Relaxed surfaces of Ti3C2GaAl (P3m1)

Miller indices refer to the conventional cell with roughly a = 3.1 Å, c = 11.8 Å. A slab's termination, or an adsorbate's site, needn't be the most stable one. Unless it was free, the lattice is the bulk crystal's, which may come from another functional.

A (0001) slab with Cl added as an adsorbate (4 Al, 8 C, 1 Cl, 4 Ga and 12 Ti atoms), relaxed in r2SCAN with the first 16 atoms held:
29
Lattice="6.1399 0 0 -3.0699 5.3173 0 0 0 23.8789" pbc="T T F"
Ga 0 0 6.131
Ga 3.07 0 6.131
Ga -1.535 2.659 6.131
Ga 1.535 2.659 6.131
Ti 1.535 0.886 8.29
Ti 4.605 0.886 8.29
Ti 0 3.545 8.29
Ti 3.07 3.545 8.29
C 0 1.772 9.371
C 3.07 1.772 9.371
C -1.535 4.431 9.371
C 1.535 4.431 9.371
Ti 0 0 10.665
Ti 3.07 0 10.665
Ti -1.535 2.659 10.665
Ti 1.535 2.659 10.665
C 0 3.545 11.938
C 1.541 0.89 11.96
C 4.599 0.89 11.96
C 3.07 3.538 11.96
Ti 0 1.77 13.024
Ti -1.537 4.432 13.024
Ti 1.537 4.432 13.024
Ti 3.07 1.772 13.082
Al -1.399 2.737 15.24
Al 1.399 2.737 15.24
Al 0 5.16 15.24
Al 0 0 15.305
Cl 0 0 17.469

A (0001) slab with Cl added as an adsorbate (4 Al, 8 C, 1 Cl, 4 Ga and 12 Ti atoms), relaxed in r2SCAN with the first 16 atoms held:
29
Lattice="6.1399 0 0 -3.0699 5.3173 0 0 0 23.8789" pbc="T T F"
Ga 0 0 6.131
Ga 3.07 0 6.131
Ga -1.535 2.659 6.131
Ga 1.535 2.659 6.131
Ti 1.535 0.886 8.29
Ti 4.605 0.886 8.29
Ti 0 3.545 8.29
Ti 3.07 3.545 8.29
C 0 1.772 9.371
C 3.07 1.772 9.371
C -1.535 4.431 9.371
C 1.535 4.431 9.371
Ti 0 0 10.665
Ti 3.07 0 10.665
Ti -1.535 2.659 10.665
Ti 1.535 2.659 10.665
C 3.076 3.541 11.937
C 1.53 0.889 11.956
C 4.601 0.881 11.961
C 0.003 3.55 11.961
Ti -0.014 1.78 13.041
Ti 3.059 1.763 13.04
Ti -1.532 4.445 13.04
Ti 1.558 4.418 13.022
Al 4.439 2.755 15.236
Al 0.139 5.237 15.226
Al 1.582 2.648 15.312
Al -3.037 5.281 15.312
Cl 0.781 1.322 17.158

A (0001) slab with Cl added as an adsorbate (4 Al, 8 C, 1 Cl, 4 Ga and 12 Ti atoms), relaxed in r2SCAN with the first 16 atoms held:
29
Lattice="6.1399 0 0 -3.0699 5.3173 0 0 0 23.8789" pbc="T T F"
Ga 0 0 6.131
Ga 3.07 0 6.131
Ga -1.535 2.659 6.131
Ga 1.535 2.659 6.131
Ti 1.535 0.886 8.29
Ti 4.605 0.886 8.29
Ti 0 3.545 8.29
Ti 3.07 3.545 8.29
C 0 1.772 9.371
C 3.07 1.772 9.371
C -1.535 4.431 9.371
C 1.535 4.431 9.371
Ti 0 0 10.665
Ti 3.07 0 10.665
Ti -1.535 2.659 10.665
Ti 1.535 2.659 10.665
C 3.07 3.545 11.935
C 1.536 0.886 11.954
C 4.604 0.886 11.954
C 0 3.546 11.954
Ti 0 1.772 13.029
Ti 3.07 1.772 13.037
Ti -1.535 4.431 13.037
Ti 1.535 4.431 13.037
Al 3.07 0 15.202
Al 1.694 2.75 15.3
Al 4.446 2.75 15.3
Al 3.07 5.134 15.3
Cl 0 1.772 16.938

A (0001) slab with OH added as an adsorbate (4 Al, 8 C, 4 Ga, 1 H, 1 O and 12 Ti atoms), relaxed in r2SCAN with the first 16 atoms held:
30
Lattice="6.1399 0 0 -3.0699 5.3173 0 0 0 23.8789" pbc="T T F"
Ga 0 0 6.131
Ga 3.07 0 6.131
Ga -1.535 2.659 6.131
Ga 1.535 2.659 6.131
Ti 1.535 0.886 8.29
Ti 4.605 0.886 8.29
Ti 0 3.545 8.29
Ti 3.07 3.545 8.29
C 0 1.772 9.371
C 3.07 1.772 9.371
C -1.535 4.431 9.371
C 1.535 4.431 9.371
Ti 0 0 10.665
Ti 3.07 0 10.665
Ti -1.535 2.659 10.665
Ti 1.535 2.659 10.665
C 4.605 0.896 11.944
C 1.535 0.878 11.952
C 0.01 3.544 11.962
C 3.06 3.544 11.962
Ti 0.018 1.767 13.036
Ti 3.052 1.767 13.037
Ti -1.535 4.408 13.027
Ti 1.535 4.467 13.032
Al 0.068 0.044 15.329
Al 3.001 0.044 15.33
Al 4.605 2.406 15.26
Al 1.532 2.88 15.253
O -1.536 5.298 16.568
H 1.533 0.592 17.319

A (0001) slab with OH added as an adsorbate (4 Al, 8 C, 4 Ga, 1 H, 1 O and 12 Ti atoms), relaxed in r2SCAN with the first 16 atoms held:
30
Lattice="6.1399 0 0 -3.0699 5.3173 0 0 0 23.8789" pbc="T T F"
Ga 0 0 6.131
Ga 3.07 0 6.131
Ga -1.535 2.659 6.131
Ga 1.535 2.659 6.131
Ti 1.535 0.886 8.29
Ti 4.605 0.886 8.29
Ti 0 3.545 8.29
Ti 3.07 3.545 8.29
C 0 1.772 9.371
C 3.07 1.772 9.371
C -1.535 4.431 9.371
C 1.535 4.431 9.371
Ti 0 0 10.665
Ti 3.07 0 10.665
Ti -1.535 2.659 10.665
Ti 1.535 2.659 10.665
C 1.539 0.884 11.95
C 4.601 0.884 11.95
C 0 3.55 11.95
C 3.07 3.545 11.952
Ti 0 1.772 12.998
Ti 3.07 1.771 13.045
Ti -1.534 4.432 13.045
Ti 1.534 4.432 13.045
Al 3.07 0 15.251
Al 1.622 2.709 15.311
Al 4.518 2.709 15.311
Al 3.07 5.217 15.311
O 0 1.772 16.292
H 0 1.772 17.266

A (0001) slab with OH added as an adsorbate (4 Al, 8 C, 4 Ga, 1 H, 1 O and 12 Ti atoms), relaxed in r2SCAN with the first 16 atoms held:
30
Lattice="6.1399 0 0 -3.0699 5.3173 0 0 0 23.8789" pbc="T T F"
Ga 0 0 6.131
Ga 3.07 0 6.131
Ga -1.535 2.659 6.131
Ga 1.535 2.659 6.131
Ti 1.535 0.886 8.29
Ti 4.605 0.886 8.29
Ti 0 3.545 8.29
Ti 3.07 3.545 8.29
C 0 1.772 9.371
C 3.07 1.772 9.371
C -1.535 4.431 9.371
C 1.535 4.431 9.371
Ti 0 0 10.665
Ti 3.07 0 10.665
Ti -1.535 2.659 10.665
Ti 1.535 2.659 10.665
C 0 3.546 11.942
C 1.541 0.889 11.959
C 4.599 0.889 11.959
C 3.07 3.538 11.962
Ti 0 1.768 13.02
Ti -1.539 4.433 13.028
Ti 1.539 4.433 13.028
Ti 3.07 1.771 13.077
Al -1.4 2.74 15.242
Al 1.4 2.74 15.242
Al 0 5.17 15.239
Al 0 0.036 15.327
O 3.07 5.189 17.051
H 0 0.619 17.65

A (0001) slab (4 Al, 8 C, 4 Ga and 12 Ti atoms), relaxed in r2SCAN with the first 16 atoms held:
28
Lattice="6.1399 0 0 -3.0699 5.3173 0 0 0 23.8789" pbc="T T F"
Ga 0 0 6.131
Ga 3.07 0 6.131
Ga -1.535 2.659 6.131
Ga 1.535 2.659 6.131
Ti 1.535 0.886 8.29
Ti 4.605 0.886 8.29
Ti 0 3.545 8.29
Ti 3.07 3.545 8.29
C 0 1.772 9.371
C 3.07 1.772 9.371
C -1.535 4.431 9.371
C 1.535 4.431 9.371
Ti 0 0 10.665
Ti 3.07 0 10.665
Ti -1.535 2.659 10.665
Ti 1.535 2.659 10.665
C 4.605 0.886 11.95
C 1.535 0.886 11.95
C 0 3.545 11.951
C 3.07 3.545 11.951
Ti 0.001 1.772 13.033
Ti 3.069 1.772 13.033
Ti -1.535 4.431 13.037
Ti 1.535 4.432 13.036
Al 0.001 0.007 15.277
Al 3.069 0.006 15.277
Al 4.605 2.639 15.272
Al 1.535 2.664 15.279
